Relaxed structures: F-43m ZnS(110) on R-3m Sr3V2O8(01-12)

2 cells of ZnS(110) on 1 of Sr3V2O8(01-12), with [001] along [2-1-10]; the film is strained by +3.9% and −2.0% in the plane and −1.2% along its normal. The learned potential PET-MAD placed the film on the substrate, for up to three pairs of terminations. DFT then relaxed up to 6 Å on each side of the interface, with the rest of the substrate held and the rest of the film rigid, and the same atoms of each slab alone.

The interface (40 O, 20 S, 15 Sr, 10 V and 20 Zn atoms), relaxed in r2SCAN+rVV10:
105
Lattice="5.5787 0 0 0 7.4446 0 0 0 53.76" pbc="T T F"
O 2.357 3.592 6.8
Sr 0.085 2.872 7.449
O 2.166 6.242 7.57
V 2.667 4.714 8.026
O 4.34 4.606 8.576
O 4.301 1.289 8.842
O 1.394 1.445 8.961
Sr 0.251 6.611 9.154
O 1.555 4.329 9.319
V 2.867 1.159 9.775
O 2.736 7.092 10.553
Sr 0.032 2.866 10.8
O 2.986 2.357 10.998
O 5.513 5.377 11.34
Sr 2.804 4.875 11.583
O 0.037 0.682 11.813
V 0 6.603 12.539
O 1.395 3.368 13.198
O 4.183 3.368 13.198
Sr 2.789 1.174 13.358
O 1.395 6.424 13.519
O 4.183 6.424 13.519
V 0 3.189 14.177
O 0 1.658 14.912
Sr 2.789 4.953 15.117
O 0 4.414 15.377
O 2.789 0.024 15.695
Sr 0 6.93 15.955
O 2.789 2.78 16.16
V 2.789 1.248 16.895
O 1.394 5.458 17.553
O 4.185 5.458 17.553
Sr 0 3.264 17.714
O 1.394 1.07 17.874
O 4.185 1.07 17.874
V 2.789 5.28 18.533
O 2.789 3.748 19.268
Sr 0 7.043 19.473
O 2.789 6.504 19.733
O 0 2.114 20.051
Sr 2.789 1.576 20.311
O 0 4.87 20.516
V 0 3.339 21.251
O 1.395 0.104 21.909
O 4.183 0.104 21.909
Sr 2.789 5.354 22.07
O 1.395 3.16 22.23
O 4.183 3.16 22.23
V 0 7.37 22.889
O 0.013 5.835 23.591
Sr 2.801 1.667 23.839
O 5.538 1.133 24.111
O 2.88 4.179 24.398
Sr 0.003 3.672 24.636
O 2.734 6.93 24.869
V 2.843 5.399 25.605
O 1.499 2.133 26.191
Sr 0.179 7.372 26.356
O 1.397 5.175 26.479
O 4.308 5.25 26.469
O 4.25 2.072 26.561
V 2.729 1.935 27.361
Sr 0.081 3.764 27.994
O 2.448 0.404 28.089
O 2.478 3.207 28.479
Zn 3.238 0.027 29.912
S 4.751 1.788 30.014
S 4.556 5.568 29.96
Zn 3.327 3.608 30.266
Zn 0.367 5.593 31.813
S 1.845 7.393 31.797
Zn 0.441 1.78 31.911
S 1.764 3.701 31.913
S 4.612 5.552 33.735
Zn 3.192 7.395 33.713
S 4.592 1.816 33.752
Zn 3.213 3.696 33.752
Zn 0.412 1.822 35.611
S 1.815 3.683 35.61
Zn 0.412 5.544 35.611
S 1.815 7.405 35.61
S 4.604 1.822 37.485
Zn 3.201 3.683 37.486
S 4.604 5.544 37.485
Zn 3.201 7.405 37.486
Zn 0.412 1.822 39.361
S 1.815 3.683 39.361
Zn 0.412 5.544 39.361
S 1.815 7.405 39.361
S 4.604 1.822 41.236
Zn 3.201 3.683 41.237
S 4.604 5.544 41.236
Zn 3.201 7.405 41.237
Zn 0.424 1.828 43.082
S 1.832 3.69 43.129
Zn 0.424 5.551 43.082
S 1.832 7.412 43.129
S 4.603 1.833 44.968
S 4.603 5.556 44.968
Zn 3.198 3.694 45.07
Zn 3.198 7.417 45.07
Zn 0.794 1.837 46.394
Zn 0.794 5.559 46.394
S 1.891 3.697 46.97
S 1.891 7.42 46.97

The strained slab of F-43m ZnS(110) alone (20 S and 20 Zn atoms), relaxed in r2SCAN+rVV10:
40
Lattice="5.5787 0 0 0 7.4446 0 0 0 30.24" pbc="T T F"
S 4.678 1.827 6.573
S 4.678 5.549 6.573
Zn 3.581 3.689 7.149
Zn 3.581 7.411 7.149
Zn 0.407 1.824 8.473
Zn 0.407 5.546 8.473
S 1.811 3.685 8.576
S 1.811 7.408 8.576
S 4.619 1.819 10.416
S 4.619 5.541 10.416
Zn 3.212 3.68 10.458
Zn 3.212 7.402 10.458
Zn 0.409 1.812 12.307
S 1.812 3.674 12.306
Zn 0.409 5.535 12.307
S 1.812 7.396 12.306
S 4.601 1.813 14.182
Zn 3.198 3.674 14.183
S 4.601 5.535 14.182
Zn 3.198 7.396 14.183
Zn 0.409 1.812 16.058
S 1.812 3.674 16.057
Zn 0.409 5.535 16.058
S 1.812 7.396 16.057
S 4.601 1.813 17.932
Zn 3.198 3.674 17.933
S 4.601 5.535 17.932
Zn 3.198 7.396 17.933
Zn 0.421 1.819 19.779
S 1.83 3.68 19.825
Zn 0.421 5.541 19.779
S 1.83 7.402 19.825
S 4.6 1.824 21.665
S 4.6 5.546 21.665
Zn 3.196 3.685 21.767
Zn 3.196 7.407 21.767
Zn 0.791 1.828 23.091
Zn 0.791 5.55 23.091
S 1.888 3.688 23.667
S 1.888 7.41 23.667
